Relaxed point defects in MgZnS2 (Pna21)

Each is one defect in a periodic cell, named by the atoms that it adds and removes. Nearby atoms may have rearranged, and its site needn't be the most stable one. Unless it was free, the lattice is the bulk crystal's, which may come from another functional.

One Mg vacancy (Mg15S32Zn16, charge -2), relaxed in r2SCAN:
63
Lattice="-6.774 -7.8415 6.3623 6.774 -7.8415 6.3623 -6.774 7.8415 6.3623" pbc="T T T"
Mg -0.564 -0.92 3.084
S -2.767 2.891 3.908
S 0.5 -2.965 3.998
S -2.861 -0.918 3.999
Zn 0.543 -2.932 6.345
Zn -2.818 -0.995 6.345
Mg 0.584 -6.868 6.369
Mg -2.872 -4.963 6.381
Mg 4.073 -4.914 6.384
Zn -6.264 -3.009 6.378
Mg -6.18 0.966 6.356
Mg -2.803 2.963 6.355
Zn -6.278 4.98 6.373
S -3.992 -2.878 7.081
S -7.378 -1.027 7.088
S -0.609 -1.044 7.129
S -7.39 6.833 7.058
S -3.956 -6.922 7.182
S 2.874 -6.916 7.176
S -7.233 -4.891 7.173
S -0.529 -4.845 7.17
S -3.885 0.927 7.185
S -7.267 2.982 7.181
Zn -3.949 -6.862 9.448
Zn -7.296 -4.917 9.44
Mg -3.975 -10.792 9.534
Mg -0.597 -8.816 9.531
Zn 2.852 -6.847 9.515
Zn -0.556 -4.889 9.518
Mg -3.973 -2.955 9.529
Mg -7.369 -0.966 9.541
Zn -3.913 0.993 9.545
Zn -7.327 2.955 9.528
Mg 2.799 -10.792 9.564
Mg -0.554 -0.906 9.618
S -6.153 -6.798 10.326
S 0.612 -6.805 10.262
S -2.773 -4.955 10.281
S -6.157 1.045 10.273
S -9.541 2.885 10.271
S -2.765 2.898 10.271
S 0.501 -10.817 10.367
S -2.883 -8.772 10.37
S -6.267 -2.986 10.359
S 0.507 -2.997 10.362
S -9.649 -0.926 10.367
S -2.893 -0.937 10.368
Zn -2.837 -8.835 12.711
Mg -2.791 -4.889 12.731
Zn -6.231 -2.935 12.701
Zn -2.78 -1.009 12.742
Zn -9.671 -0.91 12.745
Mg -6.186 -6.869 12.769
S -3.996 -10.749 13.447
S -10.782 -2.893 13.448
S -7.39 -1.035 13.444
S -3.873 -6.916 13.542
S -7.293 -4.832 13.543
S -4.016 -2.902 13.468
Mg -3.972 -10.785 15.909
Zn -4.005 -6.858 15.909
Zn -7.265 -4.963 15.912
S -6.148 -6.792 16.649

Mg in place of one S atom (Mg17S31Zn16, charge -3, atomic moments summing to 0.4 μB), loosely relaxed in r2SCAN:
64
Lattice="-6.774 -7.8415 6.3623 6.774 -7.8415 6.3623 -6.774 7.8415 6.3623" pbc="T T T"
Mg -0.391 -0.692 2.968
S -2.842 2.952 3.734
S 0.502 -2.893 3.9
S -2.961 -1.037 3.949
Zn -1.461 0.889 4.645
Mg -2.595 2.774 6.229
Mg 0.607 -6.878 6.345
Zn -6.151 -2.892 6.323
Zn 0.554 -2.882 6.255
Zn -2.738 -0.88 6.336
Mg -6.182 0.969 6.324
Zn -6.099 4.828 6.284
Mg -2.8 -4.936 6.411
Mg 4.021 -4.89 6.368
Mg -6.11 -6.87 6.465
S -7.321 6.71 6.919
S 2.918 -6.95 7.119
S -7.234 -4.789 7.055
S -0.444 -4.83 7.114
S -3.928 -2.848 7.079
S -7.375 -1.017 7.069
S -0.527 -1.047 7.146
S -3.818 -6.968 7.195
S -3.947 0.937 7.225
S -7.259 2.982 7.158
Mg -6.869 -5.42 9.443
Mg 2.754 -10.866 9.482
Mg -3.936 -10.749 9.508
Mg -0.658 -8.764 9.514
Zn 2.859 -6.877 9.471
Zn -0.455 -4.85 9.472
Mg -3.965 -3.028 9.538
Mg -7.314 -1.018 9.521
Zn -3.962 0.999 9.54
Zn -7.306 2.996 9.504
Mg -0.56 -0.938 9.57
Zn -4.544 -6.587 9.981
S 0.631 -6.802 10.229
S -2.602 -4.887 10.249
S 0.493 -10.771 10.347
S -2.94 -8.678 10.307
S -6.265 -3.05 10.345
S 0.594 -2.95 10.306
S -9.599 -0.953 10.334
S -2.892 -0.929 10.316
S -6.194 1.047 10.269
S -9.525 2.901 10.294
S -2.782 2.892 10.27
Mg -6.085 -6.817 12.459
Zn -2.831 -8.79 12.612
Mg -2.783 -4.934 12.644
Zn -6.195 -2.939 12.679
Zn -9.613 -1.004 12.689
Zn -2.787 -1.03 12.651
S -3.98 -10.711 13.337
S -10.649 -3.019 13.4
S -3.952 -2.914 13.408
S -7.346 -1.032 13.429
S -3.84 -6.919 13.601
S -7.15 -4.809 13.646
Mg -3.949 -10.732 15.769
Zn -3.887 -6.866 15.919
Zn -7.29 -4.892 15.945
S -6.118 -6.793 16.692

Mg in place of one S atom (Mg17S31Zn16, charge -5, atomic moments summing to 0.3 μB), loosely relaxed in r2SCAN:
64
Lattice="-6.774 -7.8415 6.3623 6.774 -7.8415 6.3623 -6.774 7.8415 6.3623" pbc="T T T"
Mg -0.62 -1.033 3.129
S -2.875 2.758 3.91
S -2.799 -4.866 3.99
S 0.477 -3.02 4.027
S -2.886 -0.921 4.004
Mg -6.181 -6.87 6.217
Mg -6.169 1.06 6.316
Mg -2.796 3.067 6.327
Zn -6.183 4.934 6.332
Mg 0.513 -6.861 6.35
Mg 3.92 -4.838 6.354
Zn 0.531 -2.893 6.38
Zn -2.906 -0.964 6.373
Mg -2.911 -4.733 6.485
S -7.371 -4.964 6.948
S -7.361 6.837 7.043
S 2.827 -6.885 7.117
S -0.641 -1.014 7.11
S -0.492 -8.831 7.172
S -0.538 -4.806 7.191
S -4.033 -2.746 7.2
S -3.893 1.015 7.179
S -7.282 3.052 7.193
S -4.074 -6.656 7.357
Zn -6.568 -2.894 7.953
Zn -5.654 -5.153 8.789
Mg -4.027 -10.787 9.508
Zn 2.804 -6.899 9.461
Mg -7.398 -1.004 9.513
Mg -0.608 -1.019 9.543
Zn -3.968 0.958 9.528
Zn -7.375 2.936 9.541
Mg 2.7 -10.756 9.628
Mg -0.534 -8.907 9.575
Zn -0.519 -4.863 9.552
Zn -3.819 -6.885 9.681
Mg -4.516 -2.905 9.777
S 0.589 -6.81 10.236
S -2.713 -4.885 10.321
Mg -7.392 -3.847 10.328
S 0.634 -2.97 10.336
S -9.708 -0.656 10.324
S -6.207 1.068 10.268
S -2.862 2.898 10.262
S 0.481 -10.872 10.427
S -2.846 -8.84 10.377
S -6.089 -7.094 10.369
S -2.894 -0.952 10.36
Zn -8.702 -2.17 12.014
Zn -5.916 -2.667 12.171
Zn -2.886 -8.731 12.73
Mg -2.799 -4.796 12.728
Zn -2.825 -0.945 12.686
Mg -6.263 -6.819 12.755
S -0.716 -8.612 13.356
S -4.024 -10.664 13.501
S -3.957 -6.785 13.498
S -10.812 -2.822 13.489
S -7.307 -4.847 13.56
S -3.841 -2.811 13.593
Zn -3.998 -6.695 15.844
Zn -7.358 -4.822 15.863
Mg -3.673 -10.705 15.993
S -6.231 -6.814 16.53
